Relaxed structures: Im-3m Nb(110) on R-3m NaLuS2(10-14)

12 cells of Nb(110) on 3 of NaLuS2(10-14), with [1-12] along [20-2-1]; the film is strained by +1.6% and −1.9% in the plane and +0.2% along its normal. The learned potential PET-MAD placed the film on the substrate, for up to three pairs of terminations. DFT then relaxed up to 6 Å on each side of the interface, with the rest of the substrate held and the rest of the film rigid, and the same atoms of each slab alone.

The interface (Lu21Na21Nb60S42), relaxed in r2SCAN+rVV10:
144
Lattice="0 7.9165 0 -11.5945 0 0 0 0 43.2" pbc="T T F"
S -9.658 6.633 7.325
S -5.793 6.633 7.325
S -1.929 6.633 7.325
Na -11.59 4.527 7.442
Na -7.726 4.527 7.442
Na -3.861 4.527 7.442
S -9.66 2.329 7.553
S -5.795 2.329 7.553
S -1.93 2.329 7.553
Lu -11.592 0.44 7.653
Lu -7.728 0.44 7.653
Lu -3.863 0.44 7.653
S -11.593 0.579 10.223
S -7.728 0.579 10.223
S -3.864 0.579 10.223
Lu -9.661 2.466 10.226
Lu -5.797 2.466 10.226
Lu -1.932 2.466 10.226
Na -9.662 6.378 10.206
Na -5.797 6.378 10.206
Na -1.933 6.378 10.206
S -7.729 4.301 10.322
S -3.864 4.301 10.322
S 0 4.301 10.322
S -9.662 2.478 12.921
S -5.797 2.478 12.921
S -1.932 2.478 12.921
Na -7.73 0.369 13.009
Na -3.865 0.369 13.009
Na 0 0.369 13.009
Lu -7.73 4.328 13.009
Lu -3.865 4.328 13.009
Lu 0 4.328 13.009
S -9.662 6.177 13.097
S -5.797 6.177 13.097
S -1.932 6.177 13.097
S -7.73 4.365 15.685
S -3.865 4.365 15.685
S 0 4.365 15.685
Na -9.662 2.256 15.773
Na -5.797 2.256 15.773
Na -1.932 2.256 15.773
Lu -9.662 6.214 15.773
Lu -5.797 6.214 15.773
Lu -1.932 6.214 15.773
S -7.73 0.148 15.862
S -3.865 0.148 15.862
S 0 0.148 15.862
S -9.662 6.252 18.45
S -5.797 6.252 18.45
S -1.932 6.252 18.45
Lu -7.73 0.185 18.538
Lu -3.865 0.185 18.538
Lu 0 0.185 18.538
Na -7.73 4.143 18.538
Na -3.865 4.143 18.538
Na 0 4.143 18.538
S -9.662 2.034 18.626
S -5.797 2.034 18.626
S -1.932 2.034 18.626
S -11.591 0.207 21.162
S -7.709 0.206 21.188
S -3.881 0.219 21.184
Na -1.915 5.991 21.227
Lu -9.681 2.089 21.299
Lu -5.784 2.063 21.307
Na -9.665 5.987 21.288
Na -5.8 5.993 21.292
Lu -1.913 2.077 21.351
S -7.705 3.904 21.421
S -3.888 3.891 21.436
S -11.587 3.913 21.482
Na -11.579 7.829 23.807
Na -3.824 7.766 23.806
Na -7.761 7.898 23.824
S -9.705 1.964 23.89
S -1.965 1.999 24.049
S -1.866 5.848 23.965
Lu -7.743 3.772 24.068
Lu -3.777 4.045 24.104
S -5.7 2.075 24.32
Lu -0.012 3.914 24.253
S -5.905 5.734 24.535
S -9.487 5.678 24.677
Nb -9.793 1.492 26.431
Nb -1.938 6.537 26.438
Nb -1.121 1.338 26.52
Nb -3.935 1.391 26.546
Nb -5.833 3.968 26.589
Nb -7.726 6.597 26.567
Nb -6.856 1.348 26.669
Nb -4.775 6.611 26.68
Nb -10.706 6.748 26.679
Nb -8.885 4.056 26.807
Nb -2.918 3.963 26.963
Nb -0.1 3.986 27.136
Nb -8.756 0.048 28.899
Nb -5.843 0.029 28.95
Nb -2.951 0.048 28.905
Nb -6.787 5.336 28.923
Nb -0.072 0.065 28.959
Nb -10.682 2.622 29.043
Nb -4.935 2.621 28.964
Nb -2.043 2.619 29.034
Nb -7.788 2.651 28.962
Nb -3.914 5.32 28.99
Nb -9.672 5.372 29.01
Nb -1.018 5.404 29.061
Nb -9.717 1.354 31.285
Nb -6.819 1.354 31.285
Nb -3.92 1.354 31.285
Nb -1.022 1.354 31.285
Nb -8.751 3.993 31.285
Nb -5.853 3.993 31.285
Nb -2.954 3.993 31.285
Nb -0.055 3.993 31.285
Nb -10.684 6.631 31.285
Nb -7.785 6.631 31.285
Nb -4.886 6.631 31.285
Nb -1.988 6.631 31.285
Nb -8.75 0.036 33.63
Nb -5.851 0.036 33.63
Nb -2.953 0.036 33.63
Nb -0.054 0.036 33.63
Nb -10.682 2.675 33.63
Nb -7.784 2.675 33.63
Nb -4.885 2.675 33.63
Nb -1.987 2.675 33.63
Nb -9.716 5.314 33.63
Nb -6.818 5.314 33.63
Nb -3.919 5.314 33.63
Nb -1.02 5.314 33.63
Nb -9.716 1.355 35.86
Nb -6.817 1.355 35.86
Nb -3.919 1.355 35.86
Nb -1.02 1.355 35.86
Nb -8.75 3.994 35.86
Nb -5.851 3.994 35.86
Nb -2.953 3.994 35.86
Nb -0.054 3.994 35.86
Nb -10.682 6.632 35.86
Nb -7.784 6.632 35.86
Nb -4.885 6.632 35.86
Nb -1.986 6.632 35.86

The strained slab of Im-3m Nb(110) alone (Nb60), relaxed in r2SCAN+rVV10:
60
Lattice="0 7.9165 0 -11.5945 0 0 0 0 22.4" pbc="T T F"
Nb -9.714 1.356 6.656
Nb -6.815 1.356 6.656
Nb -3.917 1.356 6.656
Nb -1.018 1.356 6.656
Nb -8.748 3.995 6.656
Nb -5.849 3.995 6.656
Nb -2.95 3.995 6.656
Nb -0.052 3.995 6.656
Nb -10.68 6.634 6.656
Nb -7.781 6.634 6.656
Nb -4.883 6.634 6.656
Nb -1.984 6.634 6.656
Nb -8.748 0.036 8.883
Nb -5.849 0.036 8.883
Nb -2.95 0.036 8.883
Nb -0.052 0.036 8.883
Nb -10.68 2.675 8.883
Nb -7.782 2.675 8.883
Nb -4.883 2.675 8.883
Nb -1.984 2.675 8.883
Nb -9.714 5.314 8.883
Nb -6.815 5.314 8.883
Nb -3.917 5.314 8.883
Nb -1.018 5.314 8.883
Nb -9.714 1.356 11.198
Nb -6.815 1.356 11.198
Nb -3.917 1.356 11.198
Nb -1.018 1.356 11.198
Nb -8.748 3.995 11.198
Nb -5.849 3.995 11.198
Nb -2.95 3.995 11.198
Nb -0.052 3.995 11.198
Nb -10.68 6.634 11.198
Nb -7.782 6.634 11.198
Nb -4.883 6.634 11.198
Nb -1.984 6.634 11.198
Nb -8.746 0.038 13.543
Nb -5.848 0.038 13.543
Nb -2.949 0.038 13.543
Nb -0.051 0.038 13.543
Nb -10.679 2.677 13.543
Nb -7.78 2.677 13.543
Nb -4.882 2.677 13.543
Nb -1.983 2.677 13.543
Nb -9.713 5.316 13.543
Nb -6.814 5.316 13.543
Nb -3.916 5.316 13.543
Nb -1.017 5.316 13.543
Nb -9.713 1.357 15.773
Nb -6.814 1.357 15.773
Nb -3.915 1.357 15.773
Nb -1.017 1.357 15.773
Nb -8.746 3.996 15.773
Nb -5.848 3.996 15.773
Nb -2.949 3.996 15.773
Nb -0.051 3.996 15.773
Nb -10.679 6.635 15.773
Nb -7.78 6.635 15.773
Nb -4.882 6.635 15.773
Nb -1.983 6.635 15.773
